Relaxed crystal structures

Ag9Ge2O8I (C2/m), relaxed in r2SCAN:
{"group": "C2/m", "cell": {"a": 17.895, "b": 6.756, "c": 5.701, "beta": 105.52}, "sites": [["Ag", "2a", 0, 0, 0], ["Ag", "4h", 0, 0.2291, 0.5], ["Ag", "4i", 0.3065, 0, 0.2821], ["Ag", "8j", 0.1771, 0.2762, 0.2886], ["Ge", "4i", 0.1567, 0, 0.7781], ["O", "4i", 0.1243, 0, 0.0428], ["O", "4i", 0.2588, 0, 0.8722], ["O", "8j", 0.1239, 0.2113, 0.5988], ["I", "2b", 0, 0.5, 0]]}

AgGeIO6 (P312), relaxed in r2SCAN:
{"group": "P312", "cell": {"a": 5.034, "c": 5.282}, "sites": [["Ag", "1a", 0, 0, 0], ["Ge", "1d", "1/3", "2/3", 0.5], ["I", "1f", "2/3", "1/3", 0.5], ["O", "6l", 0.3778, 0.0011, 0.2991]]}

NaGeIO6 (P312), relaxed in r2SCAN:
{"group": "P312", "cell": {"a": 5.005, "c": 5.17}, "sites": [["Na", "1a", 0, 0, 0], ["Ge", "1d", "1/3", "2/3", 0.5], ["I", "1f", "2/3", "1/3", 0.5], ["O", "6l", 0.3765, 0.0019, 0.2954]]}

Ag4GeO4 (P42/nmc), relaxed in r2SCAN:
{"group": "P4_2/nmc", "origin": 1, "cell": {"a": 6.125, "c": 9.621}, "sites": [["Ag", "8e", 0.25, 0.25, 0.25], ["Ge", "2a", 0, 0, 0], ["O", "8g", 0, 0.2376, 0.1028]]}

AgI (P321), relaxed in r2SCAN:
{"group": "P321", "cell": {"a": 7.255, "c": 4.303}, "sites": [["Ag", "3e", 0.2902, 0, 0], ["I", "1b", 0, 0, 0.5], ["I", "2d", "1/3", "2/3", 0.2455]]}

Ag3O4 (Fm-3m), relaxed in r2SCAN:
{"group": "Fm-3m", "cell": {"a": 9.703}, "sites": [["Ag", "24d", 0, 0.25, 0.25], ["O", "32f", 0.1431, 0.1431, 0.1431]]}

AgI (Pmmn), relaxed in r2SCAN:
{"group": "Pmmn", "origin": 1, "cell": {"a": 13.523, "b": 4.584, "c": 6.681}, "sites": [["Ag", "2b", 0, 0.5, 0.4751], ["Ag", "4f", 0.1716, 0, -0.0309], ["I", "2a", 0, 0, 0.2248], ["I", "4f", 0.3261, 0, 0.2817]]}

Ag6GeO4I2 (R3), relaxed in r2SCAN:
{"group": "R3", "cell": {"a": 7.987, "c": 14.227}, "sites": [["Ag", "9b", 0.2662, 0.4087, -0.0424], ["Ag", "9b", 0.4464, 0.1204, 0], ["Ge", "3a", 0, 0, 0.0868], ["O", "9b", 0.2243, 0.1937, 0.0551], ["O", "3a", 0, 0, 0.2146], ["I", "3a", 0, 0, 0.5044], ["I", "3a", 0, 0, 0.8335]]}

AgI (Pnma), relaxed in r2SCAN:
{"group": "Pnma", "cell": {"a": 9.031, "b": 4.596, "c": 6.565}, "sites": [["Ag", "4c", 0.8942, 0.25, 0.9692], ["I", "4c", 0.1231, 0.25, 0.2841]]}

AgI (P42/mmc), relaxed in r2SCAN:
{"group": "P4_2/mmc", "cell": {"a": 4.748, "c": 6.432}, "sites": [["Ag", "2e", 0, 0, 0.25], ["I", "2c", 0, 0.5, 0]]}

Ag7GeO4 (F-43m), relaxed in r2SCAN:
{"group": "F-43m", "cell": {"a": 9.577}, "sites": [["Ag", "24f", 0.2057, 0, 0], ["Ag", "4b", 0.5, 0.5, 0.5], ["Ge", "4c", 0.25, 0.25, 0.25], ["O", "16e", 0.3569, 0.3569, 0.3569]]}
